Relaxed structures from a DFT study of the aqueous equilibrium C3H7NO2S ⇌ C3H6NO2S⁻ + H⁺; ligand, in any protonation state: L-cysteinate

They can include metastable forms and fragments. Learned potentials proposed many of the starting structures.

A dissolved species (3 C, 7 H, 1 N, 2 O and 1 S atoms, singlet), relaxed in B3LYP-D4 in a continuum of water:
14
pbc="F F F"
N -0.729 -1.261 0.333
C 0.191 -0.364 -0.427
C -0.502 0.95 -0.775
S -1.022 1.938 0.674
C 1.522 -0.201 0.356
O 2.314 0.661 -0.091
O 1.696 -0.959 1.342
H -1.497 -1.611 -0.256
H -0.205 -2.062 0.712
H 0.432 -0.888 -1.365
H -1.427 0.752 -1.337
H 0.159 1.546 -1.415
H -1.145 -0.769 1.139
H 0.213 2.268 1.109

A dissolved species (3 C, 7 H, 1 N, 2 O and 1 S atoms, singlet), relaxed in B3LYP-D4 in a continuum of water:
14
pbc="F F F"
N 1.295 -0.573 0.044
C -0.166 -0.325 0.216
C -0.529 1.084 -0.257
S 0.379 2.43 0.585
C -0.977 -1.398 -0.56
O -2.208 -1.414 -0.325
O -0.339 -2.135 -1.351
H 1.852 0.173 0.489
H 1.575 -1.469 0.465
H -0.381 -0.433 1.288
H -0.292 1.202 -1.326
H -1.608 1.231 -0.129
H 1.547 -0.618 -0.954
H -0.146 2.245 1.815

A dissolved species (3 C, 7 H, 1 N, 2 O and 1 S atoms, singlet), relaxed in B3LYP-D4 in a continuum of water:
14
pbc="F F F"
N -0.478 -0.305 -1.267
C 0.533 0.167 -0.273
C -0.118 1.017 0.813
S -1.26 0.113 1.925
C 1.336 -1.043 0.272
O 2.184 -0.775 1.155
O 1.082 -2.168 -0.225
H -1.161 -0.95 -0.844
H -0.995 0.482 -1.684
H 1.233 0.807 -0.832
H -0.644 1.876 0.373
H 0.678 1.409 1.458
H -0.023 -0.826 -2.029
H -2.367 0.196 1.157

A dissolved species with 12 outer waters (3 C, 31 H, 1 N, 14 O and 1 S atoms, singlet), relaxed in B3LYP-D4 in a continuum of water:
50
pbc="F F F"
N -0.661 -1.038 -1.189
C -0.092 0.059 -2.005
C -1.174 0.816 -2.78
S -2.394 1.73 -1.767
C 0.741 0.996 -1.112
O 1.475 1.841 -1.684
O 0.609 0.875 0.132
H -1.303 -1.65 -1.726
H 0.095 -1.664 -0.817
H 0.581 -0.398 -2.746
H -1.769 0.101 -3.368
H -0.696 1.509 -3.482
H -1.192 -0.692 -0.362
H -1.571 2.711 -1.34
O -2.308 -0.333 1.103
H -1.821 -0.198 1.952
H -2.593 0.552 0.824
O -4.112 -2.206 0.247
H -3.495 -1.559 0.667
H -4.287 -2.871 0.929
O 3.34 2.689 0.284
H 3.504 1.872 0.81
H 2.677 2.43 -0.396
O 2.186 4.06 2.356
H 2.056 4.989 2.112
H 2.608 3.64 1.562
O -2.531 -3.14 -1.754
H -3.048 -3.509 -2.485
H -3.191 -2.842 -1.074
O -0.812 -4.73 -0.27
H -1.462 -4.224 -0.815
H -1.289 -4.953 0.543
O -0.133 2.529 2.173
H 0.137 2.031 1.368
H 0.641 3.112 2.353
O 1.425 -0.942 1.956
H 1.117 -0.347 1.231
H 0.77 -0.765 2.662
O 1.205 -2.844 -0.097
H 1.258 -2.397 0.775
H 0.53 -3.557 -0.013
O 3.814 0.479 1.949
H 4.01 0.835 2.829
H 2.982 -0.04 2.065
O 1.948 1.87 -4.389
H 1.774 1.84 -3.417
H 2.914 1.852 -4.465
O -0.775 0.166 3.344
H -0.522 1.094 3.097
H -1.167 0.219 4.229

A dissolved species with 12 outer waters (3 C, 31 H, 1 N, 14 O and 1 S atoms, singlet), relaxed in B3LYP-D4 in a continuum of water:
50
pbc="F F F"
N -1.532 0.149 -0.801
C -0.641 0.997 -1.627
C -1.416 2.121 -2.321
S -2.267 3.289 -1.202
C 0.541 1.528 -0.798
O 1.509 2 -1.448
O 0.465 1.468 0.458
H -2.305 -0.259 -1.387
H -0.99 -0.645 -0.373
H -0.225 0.349 -2.413
H -2.215 1.686 -2.939
H -0.737 2.668 -2.986
H -1.963 0.684 -0.037
H -1.167 3.882 -0.69
O -0.013 -1.967 0.185
H 0.956 -1.772 0.119
H -0.171 -2.198 1.136
O -0.217 -0.289 4.197
H 0.722 0.011 4.242
H -0.662 0.338 3.578
O 3.904 2.597 -0.249
H 3.908 3.531 0.01
H 3.025 2.454 -0.681
O -3.537 -0.955 -2.405
H -4.421 -0.614 -2.202
H -3.576 -1.924 -2.198
O -0.364 -2.611 2.812
H -0.316 -1.774 3.349
H -1.233 -2.99 3.012
O 2.439 0.552 4.29
H 2.672 0.668 3.334
H 3.015 -0.161 4.604
O -3.451 -3.626 -1.861
H -3.879 -3.852 -1.021
H -2.482 -3.779 -1.706
O 2.663 -1.408 0.002
H 3.208 -2.129 0.352
H 2.817 -0.645 0.612
O 2.824 0.826 1.604
H 1.931 1.105 1.276
H 3.42 1.452 1.136
O 1.855 1.745 -4.163
H 1.933 2.651 -4.495
H 1.692 1.848 -3.194
O -0.766 -3.902 -1.553
H -0.455 -3.232 -0.888
H -0.464 -4.758 -1.215
O -1.495 1.293 2.322
H -1.741 2.191 2.589
H -0.799 1.41 1.631

A dissolved species with 12 outer waters (3 C, 31 H, 1 N, 14 O and 1 S atoms, singlet), relaxed in B3LYP-D4 in a continuum of water:
50
pbc="F F F"
N -1.073 0.155 -1.972
C 0.098 1.007 -2.321
C -0.306 2.425 -2.724
S -1.056 3.461 -1.418
C 1.153 0.979 -1.195
O 2.153 1.707 -1.362
O 0.928 0.236 -0.194
H -0.853 -0.87 -2.147
H -1.351 0.258 -0.987
H 0.565 0.545 -3.204
H -1.06 2.381 -3.523
H 0.575 2.94 -3.125
H -1.888 0.384 -2.555
H 0.023 3.55 -0.611
O -2.141 -3.068 0.559
H -2.611 -2.208 0.444
H -1.185 -2.859 0.457
O 2.933 -0.317 1.696
H 2.42 -0.281 2.538
H 2.26 -0.123 1.003
O -2.692 1.632 0.919
H -1.858 1.494 1.435
H -2.395 2.16 0.154
O -3.63 -0.792 0.099
H -3.283 0.097 0.37
H -3.798 -0.72 -0.852
O 1.288 -0.105 3.929
H 0.87 -0.945 4.169
H 0.625 0.361 3.361
O 3.388 2.427 0.988
H 3.001 2.2 0.107
H 3.428 1.552 1.427
O -0.417 -2.457 -2.534
H 0.056 -2.636 -1.688
H -1.228 -3.014 -2.47
O 2.976 -3.034 1.239
H 3.064 -2.075 1.467
H 2.931 -3.492 2.092
O -0.253 1.261 2.108
H 0.195 2.144 2.165
H 0.14 0.862 1.301
O 0.537 -2.483 0.036
H 0.643 -1.508 -0.025
H 1.364 -2.801 0.468
O -2.635 -4.044 -1.955
H -2.531 -3.751 -1.012
H -3.495 -3.695 -2.232
O 1.21 3.569 2.199
H 0.889 4.275 1.617
H 2.025 3.218 1.754

A dissolved species (3 C, 6 H, 1 N, 2 O and 1 S atoms, charge -1, singlet), relaxed in B3LYP-D4 in a continuum of water:
13
pbc="F F F"
N 0.964 -0.781 -1.048
C -0.206 -0.383 -0.274
C 0.079 0.648 0.841
S 1.291 0.088 2.092
C -1.301 0.219 -1.187
O -2.498 0.074 -0.811
O -0.931 0.849 -2.213
H 1.308 0.02 -1.583
H 1.717 -1.056 -0.414
H -0.635 -1.28 0.2
H 0.527 1.556 0.407
H -0.851 0.936 1.352
H 0.537 -0.889 2.638

A dissolved species (3 C, 6 H, 1 N, 2 O and 1 S atoms, charge -1, singlet), relaxed in B3LYP-D4 in a continuum of water:
13
pbc="F F F"
N -0.5 -1.449 -0.019
C -0.102 -0.154 -0.56
C 0.006 0.981 0.481
S -1.561 1.412 1.319
C 1.267 -0.243 -1.277
O 1.466 0.571 -2.222
O 2.105 -1.08 -0.849
H -1.405 -1.377 0.448
H 0.177 -1.764 0.679
H -0.848 0.148 -1.311
H 0.315 1.915 -0.012
H 0.76 0.735 1.243
H -1.68 0.305 2.08

A dissolved species (3 C, 6 H, 1 N, 2 O and 1 S atoms, charge -1, singlet), relaxed in B3LYP-D4 in a continuum of water:
13
pbc="F F F"
N -0.314 -1.373 0.273
C -0.042 -0.117 -0.422
C -0.041 1.064 0.553
S -1.635 1.35 1.406
C 1.302 -0.174 -1.197
O 1.7 0.906 -1.715
O 1.888 -1.285 -1.292
H 0.008 -2.152 -0.301
H -1.317 -1.496 0.409
H -0.801 0.096 -1.203
H 0.144 2.001 0.011
H 0.748 0.941 1.309
H -1.639 0.24 2.171

A dissolved species (3 C, 6 H, 1 N, 2 O and 1 S atoms, charge -1, singlet), relaxed in B3LYP-D4 in a continuum of water:
13
pbc="F F F"
N -1.239 0.494 -0.81
C -0.322 -0.217 0.073
C 1.07 0.426 0.037
S 1.859 0.438 -1.617
C -0.83 -0.261 1.539
O -1.903 0.329 1.83
O -0.119 -0.919 2.35
H -0.935 0.379 -1.778
H -2.175 0.095 -0.742
H -0.199 -1.283 -0.212
H 1.744 -0.076 0.741
H 1.002 1.489 0.318
H 2.046 -0.894 -1.727

A dissolved species (3 C, 6 H, 1 N, 2 O and 1 S atoms, charge -1, singlet), relaxed in B3LYP-D4 in a continuum of water:
13
pbc="F F F"
N 0.863 1.003 -0.231
C -0.256 0.185 0.31
C -0.867 -0.624 -0.854
S -1.135 0.412 -2.347
C 0.239 -0.731 1.446
O -0.655 -1.24 2.17
O 1.479 -0.928 1.539
H 1.064 1.836 0.332
H 0.555 1.279 -1.204
H -1.005 0.887 0.701
H -0.194 -1.465 -1.091
H -1.811 -1.053 -0.49
H 1.724 0.439 -0.282

A dissolved species (3 C, 6 H, 1 N, 2 O and 1 S atoms, charge -1, singlet), relaxed in B3LYP-D4 in a continuum of water:
13
pbc="F F F"
N -0.582 0.793 -0.913
C -0.331 -0.34 0.019
C 1.105 -0.839 -0.207
S 2.308 0.551 -0.237
C -0.62 0.128 1.467
O -0.334 -0.683 2.382
O -1.155 1.26 1.612
H -0.88 0.487 -1.846
H 0.351 1.288 -0.987
H -1.057 -1.136 -0.212
H 1.336 -1.556 0.593
H 1.134 -1.393 -1.16
H -1.275 1.439 -0.51

A dissolved species with 12 outer waters (3 C, 30 H, 1 N, 14 O and 1 S atoms, charge -1, singlet), relaxed in B3LYP-D4 in a continuum of water:
49
pbc="F F F"
N 1.941 -1.799 0.529
C 0.851 -1.265 1.345
C 1.307 -0.37 2.516
S 2.4 -1.209 3.714
C -0.13 -0.443 0.499
O -1.342 -0.443 0.856
O 0.316 0.22 -0.481
H 2.521 -1.039 0.169
H 2.554 -2.363 1.123
H 0.286 -2.114 1.756
H 1.899 0.474 2.133
H 0.438 0.038 3.049
H 1.471 -2.031 4.246
O -0.531 2.821 -0.491
H -0.296 1.865 -0.568
H -1.386 2.917 -0.979
O 4.585 0.867 1.062
H 3.939 1.039 0.332
H 5.282 0.334 0.652
O 2.792 1.357 -0.952
H 2.553 2.308 -1.031
H 1.936 0.906 -0.77
O -2.155 -1.381 3.324
H -2.762 -2.108 3.123
H -1.843 -1.07 2.442
O -2.969 2.859 -1.752
H -3.154 1.918 -1.484
H -2.885 2.836 -2.717
O -2.799 -1.789 -2.558
H -1.843 -1.602 -2.766
H -3.211 -2.07 -3.388
O -3.359 0.347 -0.846
H -2.617 0.149 -0.225
H -3.279 -0.355 -1.529
O 1.844 3.992 -1.1
H 1.841 4.341 -2.004
H 0.922 3.664 -0.946
O -0.176 -1.226 -2.856
H 0.273 -2.029 -2.491
H -0.052 -0.571 -2.138
O 1.03 -3.32 -1.556
H 1.809 -3.704 -1.987
H 1.397 -2.779 -0.784
O -0.79 2.92 2.259
H -0.718 2.936 1.275
H -0.596 3.828 2.534
O -2.506 -2.977 -0.009
H -2.675 -2.691 -0.931
H -2.113 -2.184 0.401

A dissolved species with 12 outer waters (3 C, 30 H, 1 N, 14 O and 1 S atoms, charge -1, singlet), relaxed in B3LYP-D4 in a continuum of water:
49
pbc="F F F"
N 2.151 0.949 0.641
C 0.776 0.496 0.832
C -0.155 1.536 1.489
S 0.359 2.037 3.168
C 0.125 0.075 -0.494
O -0.822 -0.754 -0.438
O 0.52 0.622 -1.565
H 2.177 1.793 0.064
H 2.55 1.204 1.547
H 0.797 -0.397 1.471
H -0.157 2.464 0.898
H -1.185 1.161 1.534
H 0.058 0.877 3.788
O -3.065 0.075 3.298
H -3.368 0.721 2.608
H -3.879 -0.278 3.686
O -3.837 1.833 1.347
H -3.309 2.641 1.438
H -3.571 1.452 0.468
O -1.646 -1.872 1.915
H -1.359 -1.434 1.075
H -2.145 -1.183 2.412
O -0.208 -0.459 -3.954
H 0.625 -0.679 -4.398
H 0.058 -0.102 -3.067
O -3.139 0.74 -1.048
H -2.425 0.096 -0.851
H -2.665 1.442 -1.553
O -1.611 1.643 -4.992
H -1.051 2.138 -5.61
H -1.067 0.861 -4.72
O -1.485 2.56 -2.369
H -1.573 2.351 -3.328
H -0.731 2.006 -2.086
O 1.947 -3.245 0.474
H 2.493 -2.482 0.163
H 1.563 -2.967 1.337
O 3.479 -1.148 -0.472
H 3.048 -0.329 -0.063
H 4.372 -1.179 -0.096
O 0.776 -2.544 2.909
H 0.67 -3.33 3.465
H -0.144 -2.302 2.619
O 3.54 -5.427 0.892
H 4.236 -5.144 1.503
H 2.981 -4.619 0.756
O 2.163 2.71 -2.273
H 1.593 1.959 -1.984
H 1.54 3.434 -2.435

A dissolved species with 12 outer waters (3 C, 30 H, 1 N, 14 O and 1 S atoms, charge -1, singlet), relaxed in B3LYP-D4 in a continuum of water:
49
pbc="F F F"
N 2.222 -0.777 -0.384
C 1.139 -0.759 0.595
C 1.125 0.495 1.496
S 2.639 0.707 2.498
C -0.244 -0.856 -0.068
O -1.222 -1.113 0.691
O -0.354 -0.614 -1.3
H 2.134 0.021 -1.018
H 3.111 -0.653 0.107
H 1.239 -1.645 1.241
H 1.054 1.401 0.877
H 0.261 0.475 2.17
H 2.438 -0.368 3.299
O -3.667 -1.895 -0.397
H -2.817 -1.643 0.03
H -3.583 -1.478 -1.277
O 1.514 1.06 -4.554
H 2.475 1.179 -4.572
H 1.376 0.117 -4.28
O 0.369 1.976 -2.162
H 0.777 1.791 -3.039
H 0.205 1.079 -1.802
O -2.717 -0.399 -2.63
H -1.852 -0.539 -2.163
H -2.575 -0.705 -3.538
O -1.047 3.294 2.127
H -1.592 2.616 1.649
H -1.662 4.017 2.322
O 1.522 -2.062 4.279
H 1.487 -1.821 5.217
H 0.6 -1.926 3.95
O 2.585 -2.927 -2.047
H 3.541 -2.977 -2.196
H 2.461 -2.169 -1.391
O -2.553 1.481 0.755
H -2.173 0.581 0.767
H -2.503 1.766 -0.19
O -2.403 2.286 -1.908
H -1.432 2.327 -2.063
H -2.65 1.414 -2.287
O -1.037 -1.676 3.336
H -1.588 -2.464 3.456
H -1.075 -1.48 2.364
O 0.867 -1.441 -3.652
H 1.578 -2.021 -3.296
H 0.417 -1.143 -2.831
O 0.473 2.566 4.33
H 1.231 2.099 3.932
H -0.093 2.802 3.558

A dissolved species with 12 outer waters (3 C, 30 H, 1 N, 14 O and 1 S atoms, charge -1, singlet), relaxed in B3LYP-D4 in a continuum of water:
49
pbc="F F F"
N -1.062 -0.761 -0.941
C -0.432 -1.745 -0.026
C 0.847 -2.327 -0.64
S 2.164 -1.107 -1.03
C -0.198 -1.134 1.362
O 0.203 -1.931 2.255
O -0.413 0.091 1.541
H -1.24 -1.201 -1.874
H -0.439 0.042 -1.091
H -1.158 -2.563 0.102
H 1.236 -3.072 0.066
H 0.568 -2.868 -1.556
H -1.976 -0.407 -0.573
O -3.605 0.072 -0.007
H -3.425 0.511 0.864
H -3.974 0.771 -0.568
O 2.019 -0.783 3.896
H 1.273 -1.198 3.39
H 1.604 -0.093 4.434
O -0.035 2.552 0.411
H 0.812 2.793 0.865
H -0.206 1.631 0.718
O 1.298 1.852 -1.922
H 0.76 2.185 -1.166
H 1.537 0.93 -1.649
O 2.375 2.972 1.642
H 2.705 2.033 1.623
H 2.998 3.469 1.091
O -1.339 -2.04 -3.451
H -1.952 -1.621 -4.073
H -0.433 -1.771 -3.759
O -2.845 1.164 2.392
H -1.962 0.756 2.262
H -2.692 2.116 2.185
O 0.327 1.49 -4.414
H 0.595 1.701 -3.481
H -0.642 1.492 -4.405
O 3.194 0.388 1.639
H 2.815 -0.11 0.87
H 2.799 -0.027 2.441
O -2.204 3.749 1.567
H -1.905 4.333 2.28
H -1.373 3.409 1.144
O 0.054 -4.659 2.096
H 0.105 -3.672 2.127
H -0.414 -4.905 2.907
O 1.164 -1.163 -4.085
H 1.563 -1.112 -3.177
H 0.908 -0.232 -4.285

A dissolved species with 12 outer waters (3 C, 30 H, 1 N, 14 O and 1 S atoms, charge -1, singlet), relaxed in B3LYP-D4 in a continuum of water:
49
pbc="F F F"
N -0.432 0.785 -2.486
C -0.235 -0.501 -1.768
C 1.269 -0.794 -1.663
S 2.266 0.559 -0.913
C -0.969 -0.516 -0.414
O -0.923 -1.594 0.228
O -1.585 0.526 -0.046
H -0.088 0.714 -3.476
H 0.134 1.517 -2.031
H -0.704 -1.285 -2.383
H 1.391 -1.718 -1.086
H 1.645 -0.994 -2.677
H -1.413 1.105 -2.489
O -2.133 0.889 2.574
H -1.987 0.787 1.598
H -2.538 1.761 2.695
O 0.218 2.699 0.353
H -0.533 2.072 0.368
H 0.94 2.124 -0.005
O 2.382 -0.672 2.044
H 1.621 -0.336 2.577
H 2.336 -0.204 1.172
O 1.288 -3.037 1.177
H 0.483 -2.653 0.768
H 1.759 -2.236 1.519
O -0.786 -2.426 4.449
H -0.226 -3.178 4.147
H -1.47 -2.33 3.743
O 3.122 1.455 -3.815
H 2.92 1.261 -2.857
H 3.246 2.416 -3.849
O -2.597 -1.9 2.402
H -2.725 -0.963 2.648
H -2.007 -1.829 1.611
O -0.911 4.212 -1.649
H -0.41 3.711 -0.957
H -0.37 4.141 -2.45
O 0.73 -4.501 3.383
H 1.578 -4.665 3.823
H 0.96 -3.998 2.556
O -2.971 2.289 -1.76
H -2.647 1.709 -1.041
H -2.33 3.037 -1.759
O 0.789 0.644 -5.005
H 1.657 0.978 -4.662
H 0.494 1.311 -5.644
O 0.291 0.04 3.712
H -0.014 -0.845 4.027
H -0.516 0.433 3.312

A dissolved species with 12 outer waters (3 C, 30 H, 1 N, 14 O and 1 S atoms, charge -1, singlet), relaxed in B3LYP-D4 in a continuum of water:
49
pbc="F F F"
N -0.01 -1.566 -1.886
C -0.031 -1.642 -0.403
C 1.401 -1.484 0.139
S 2.307 -0.01 -0.488
C -1.018 -0.642 0.223
O -1.199 -0.77 1.461
O -1.587 0.22 -0.503
H 0.489 -2.397 -2.289
H 0.533 -0.735 -2.171
H -0.395 -2.646 -0.138
H 1.34 -1.454 1.234
H 1.966 -2.389 -0.13
H -0.952 -1.488 -2.309
O 0.194 -0.873 5.294
H -0.02 -0.129 4.676
H -0.52 -0.868 5.949
O -0.305 -2.752 3.214
H -0.119 -2.184 3.992
H -0.587 -2.111 2.524
O -2.406 2.776 3.362
H -2.477 2.717 2.372
H -3.232 2.399 3.7
O 1.642 -3.619 -2.855
H 1.525 -3.857 -3.787
H 2.446 -3.04 -2.833
O 0.139 1.878 -1.946
H -0.605 1.405 -1.513
H 0.914 1.374 -1.586
O -0.64 0.984 -4.44
H 0.042 0.406 -4.816
H -0.249 1.329 -3.6
O -2.364 2.646 0.653
H -1.524 3.136 0.481
H -2.177 1.741 0.312
O -0.318 0.988 3.358
H -1.053 1.639 3.477
H -0.658 0.375 2.664
O 1.627 2.195 1.777
H 0.962 1.774 2.372
H 1.852 1.495 1.115
O -2.546 -0.56 -3.059
H -1.952 -0.022 -3.631
H -2.428 -0.168 -2.17
O 0.113 3.814 0.112
H 0.177 3.279 -0.71
H 0.668 3.304 0.753
O 3.744 -1.879 -2.587
H 3.355 -1.2 -1.968
H 3.936 -1.387 -3.401
